Relaxed structures: Fm-3m Cu(110) on P21/c SrNb2O6(010)

9 cells of Cu(110) on 1 of SrNb2O6(010), with [1-1-4] along [100]; the film is strained by +2.8% and +1.5% in the plane and −1.1% along its normal. The learned potential PET-MAD placed the film on the substrate, for up to three pairs of terminations. DFT then relaxed up to 6 Å on each side of the interface, with the rest of the substrate held and the rest of the film rigid, and the same atoms of each slab alone.

The interface (Cu90Nb28O84Sr14), relaxed in r2SCAN+rVV10:
216
Lattice="7.6884 0 0 0.068 11.0025 0 0 0 44.8" pbc="T T F"
O 0.099 0.201 6.68
O 3.734 0.201 6.685
O 5.832 9.204 7.026
O 0.255 3.302 7.127
O 3.609 3.3 7.115
O 1.987 9.255 7.569
Nb 4.014 9.541 7.677
Nb 7.737 9.536 7.682
Nb 0.029 1.71 7.898
Nb 3.827 1.713 7.895
Sr 5.801 6.055 7.904
O 5.772 1.583 8.006
Sr 1.95 4.874 8.146
O 1.931 1.407 8.488
O 4.091 7.686 8.475
O 7.527 7.682 8.47
O 4.181 10.475 9.205
O 7.539 10.477 9.203
O 4.127 5.146 9.363
O 7.457 5.14 9.372
O 4.099 2.285 9.894
O 7.466 2.269 9.902
O 1.95 6.826 9.862
Nb 3.752 7.103 10.395
Nb 7.729 7.112 10.416
O 1.949 3.935 10.484
Sr 2.001 10.733 10.459
O 5.804 7.087 10.581
Sr 5.778 0.515 10.783
Nb 0.078 3.896 10.789
Nb 4.008 3.913 10.817
O 5.802 4.04 11.408
O 0.438 8.676 11.38
O 3.497 8.668 11.398
O 0.259 5.815 11.829
O 3.66 5.803 11.83
O 0.265 0.287 12.197
O 3.586 0.286 12.192
O 3.467 3.17 12.635
O 5.842 9.581 12.624
O 0.396 3.179 12.664
O 5.764 1.617 13.234
Sr 5.804 5.926 13.221
Nb 4.077 9.429 13.226
Nb 0.148 9.415 13.266
Nb 3.679 1.573 13.612
Nb 7.609 1.587 13.572
Sr 1.952 5.076 13.617
O 1.992 9.386 13.604
O 1.915 1.422 14.214
O 4.289 7.832 14.203
O 7.36 7.824 14.174
O 4.171 10.717 14.647
O 7.491 10.716 14.641
O 4.137 5.216 14.985
O 7.457 5.214 14.99
O 4.255 2.331 15.428
O 1.949 6.923 15.417
O 7.326 2.322 15.457
O 1.958 3.885 16.027
Nb 3.713 7.074 16.019
Sr 1.986 10.578 16.014
Nb 7.643 7.088 16.059
Sr 5.77 0.425 16.41
Nb 0.114 3.914 16.366
Nb 4.043 3.928 16.405
O 5.798 7.118 16.397
O 5.808 4.079 17.008
O 0.43 8.68 16.967
O 3.501 8.671 16.996
O 0.299 5.788 17.434
O 3.62 5.787 17.44
O 0.265 0.287 17.783
O 3.586 0.286 17.778
O 3.467 3.17 18.221
O 5.842 9.581 18.21
O 0.396 3.179 18.25
O 5.764 1.617 18.82
Sr 5.804 5.926 18.808
Nb 4.077 9.429 18.813
Nb 0.148 9.415 18.852
Nb 3.679 1.573 19.198
Nb 7.609 1.587 19.159
Sr 1.952 5.076 19.203
O 1.992 9.386 19.19
O 1.915 1.422 19.801
O 4.289 7.832 19.79
O 7.36 7.824 19.761
O 4.171 10.717 20.233
O 7.491 10.716 20.227
O 4.137 5.212 20.596
O 7.469 5.192 20.578
O 4.251 2.344 21.018
O 7.324 2.318 21.045
O 1.96 6.909 21.025
Nb 3.739 7.088 21.605
Nb 7.653 7.086 21.631
O 1.956 3.875 21.69
Sr 1.989 10.612 21.657
Sr 5.77 0.363 21.927
Nb 0.079 3.907 21.976
Nb 4.02 3.925 22.018
O 5.81 7.092 21.986
O 0.412 8.719 22.454
O 3.608 8.749 22.468
O 5.811 4.07 22.614
O 0.275 5.783 23.029
O 3.63 5.822 23.057
O 0.157 0.436 23.341
O 3.704 0.511 23.337
O 5.864 9.591 23.782
O 0.384 3.209 23.9
O 3.548 3.258 23.896
Sr 5.79 5.964 24.421
Nb 7.688 9.314 24.385
Nb 3.922 9.387 24.406
O 2.018 9.5 24.454
Sr 1.91 5.133 24.709
Nb 0.116 1.556 24.809
Nb 3.891 1.613 24.823
O 5.833 1.884 25.013
O 7.531 7.667 25.175
O 4.251 7.795 25.249
O 1.972 1.511 25.38
O 4.262 10.774 25.703
O 7.59 10.637 25.774
Cu 6.174 2.325 27.082
Cu 0.204 7.168 27.08
Cu 7.096 4.709 27.209
Cu 4.536 8.216 27.182
Cu 1.073 9.715 27.209
Cu 5.438 10.737 27.241
Cu 1.98 1.138 27.292
Cu 2.931 3.509 27.258
Cu 3.7 5.851 27.271
Cu 1.532 5.329 28.25
Cu 0.645 2.918 28.292
Cu 4.999 4.101 28.337
Cu 2.347 7.772 28.297
Cu 7.46 0.514 28.383
Cu 4.133 1.655 28.366
Cu 5.84 6.495 28.353
Cu 6.662 8.947 28.411
Cu 3.256 10.175 28.384
Cu 0.283 7.137 29.549
Cu 1.953 1.034 29.628
Cu 6.225 2.28 29.578
Cu 2.79 3.477 29.635
Cu 7.107 4.712 29.638
Cu 3.67 5.946 29.64
Cu 4.538 8.359 29.574
Cu 1.128 9.602 29.596
Cu 5.433 10.812 29.624
Cu 0.669 2.866 30.838
Cu 4.951 4.097 30.835
Cu 1.543 5.318 30.826
Cu 5.829 6.544 30.848
Cu 2.408 7.774 30.836
Cu 7.497 0.426 30.858
Cu 4.092 1.645 30.854
Cu 6.702 8.973 30.863
Cu 3.293 10.203 30.854
Cu 1.95 1.039 32.085
Cu 6.226 2.254 32.069
Cu 2.817 3.479 32.089
Cu 7.095 4.707 32.088
Cu 3.68 5.932 32.088
Cu 0.283 7.149 32.062
Cu 4.554 8.375 32.066
Cu 1.15 9.598 32.074
Cu 5.426 10.811 32.086
Cu 7.496 0.427 33.326
Cu 4.086 1.649 33.326
Cu 0.677 2.872 33.326
Cu 4.956 4.094 33.326
Cu 1.546 5.317 33.326
Cu 5.825 6.539 33.326
Cu 2.416 7.762 33.326
Cu 6.695 8.984 33.326
Cu 3.285 10.207 33.326
Cu 1.948 1.039 34.551
Cu 6.226 2.262 34.551
Cu 2.817 3.484 34.551
Cu 7.096 4.707 34.551
Cu 3.686 5.929 34.551
Cu 0.277 7.152 34.551
Cu 4.556 8.374 34.551
Cu 1.146 9.597 34.551
Cu 5.425 10.819 34.551
Cu 7.497 0.429 35.767
Cu 4.088 1.652 35.767
Cu 0.678 2.874 35.767
Cu 4.957 4.097 35.767
Cu 1.547 5.319 35.767
Cu 5.826 6.542 35.767
Cu 2.417 7.765 35.767
Cu 6.696 8.987 35.767
Cu 3.286 10.21 35.767
Cu 1.947 1.038 37.064
Cu 6.226 2.26 37.064
Cu 2.816 3.483 37.064
Cu 7.095 4.705 37.064
Cu 3.685 5.928 37.064
Cu 0.276 7.15 37.064
Cu 4.555 8.373 37.064
Cu 1.145 9.595 37.064
Cu 5.424 10.818 37.064
Cu 7.495 0.425 38.163
Cu 4.085 1.647 38.163
Cu 0.676 2.87 38.163
Cu 4.955 4.092 38.163
Cu 1.545 5.315 38.163
Cu 5.824 6.537 38.163
Cu 2.414 7.76 38.163
Cu 6.693 8.982 38.163
Cu 3.284 10.205 38.163

The strained slab of Fm-3m Cu(110) alone (Cu90), relaxed in r2SCAN+rVV10:
90
Lattice="7.6884 0 0 0.068 11.0025 0 0 0 24" pbc="T T F"
Cu 1.974 1.03 6.519
Cu 6.253 2.252 6.519
Cu 2.843 3.475 6.519
Cu 7.122 4.697 6.519
Cu 3.713 5.92 6.519
Cu 0.303 7.143 6.519
Cu 4.582 8.365 6.519
Cu 1.173 9.588 6.519
Cu 5.452 10.81 6.519
Cu 7.523 0.419 7.617
Cu 4.114 1.641 7.617
Cu 0.704 2.864 7.617
Cu 4.983 4.086 7.617
Cu 1.573 5.309 7.617
Cu 5.852 6.531 7.617
Cu 2.443 7.754 7.617
Cu 6.722 8.976 7.617
Cu 3.312 10.199 7.617
Cu 1.974 1.03 8.911
Cu 6.253 2.253 8.911
Cu 2.844 3.475 8.911
Cu 7.122 4.698 8.911
Cu 3.713 5.92 8.911
Cu 0.303 7.143 8.911
Cu 4.582 8.365 8.911
Cu 1.173 9.588 8.911
Cu 5.452 10.81 8.911
Cu 7.523 0.418 10.134
Cu 4.113 1.641 10.134
Cu 0.704 2.864 10.134
Cu 4.983 4.086 10.134
Cu 1.573 5.309 10.134
Cu 5.852 6.531 10.134
Cu 2.443 7.753 10.134
Cu 6.722 8.976 10.134
Cu 3.312 10.198 10.134
Cu 1.974 1.029 11.376
Cu 6.253 2.252 11.376
Cu 2.843 3.474 11.376
Cu 7.122 4.697 11.376
Cu 3.713 5.919 11.376
Cu 0.303 7.142 11.376
Cu 4.582 8.364 11.376
Cu 1.173 9.587 11.376
Cu 5.451 10.809 11.376
Cu 7.523 0.418 12.618
Cu 4.113 1.641 12.618
Cu 0.704 2.863 12.618
Cu 4.982 4.085 12.618
Cu 1.573 5.308 12.618
Cu 5.852 6.53 12.618
Cu 2.442 7.753 12.618
Cu 6.721 8.976 12.618
Cu 3.312 10.198 12.618
Cu 1.974 1.03 13.842
Cu 6.253 2.253 13.842
Cu 2.844 3.475 13.842
Cu 7.123 4.698 13.842
Cu 3.713 5.92 13.842
Cu 0.304 7.143 13.842
Cu 4.582 8.365 13.842
Cu 1.173 9.588 13.842
Cu 5.452 10.81 13.842
Cu 7.524 0.421 15.058
Cu 4.114 1.643 15.058
Cu 0.705 2.866 15.058
Cu 4.984 4.088 15.058
Cu 1.574 5.311 15.058
Cu 5.853 6.533 15.058
Cu 2.444 7.756 15.058
Cu 6.722 8.978 15.058
Cu 3.313 10.201 15.058
Cu 1.973 1.029 16.355
Cu 6.252 2.251 16.355
Cu 2.843 3.474 16.355
Cu 7.122 4.696 16.355
Cu 3.712 5.919 16.355
Cu 0.303 7.141 16.355
Cu 4.582 8.364 16.355
Cu 1.172 9.586 16.355
Cu 5.451 10.809 16.355
Cu 7.521 0.416 17.454
Cu 4.112 1.639 17.454
Cu 0.702 2.861 17.454
Cu 4.981 4.083 17.454
Cu 1.572 5.306 17.454
Cu 5.851 6.529 17.454
Cu 2.441 7.751 17.454
Cu 6.72 8.973 17.454
Cu 3.31 10.196 17.454
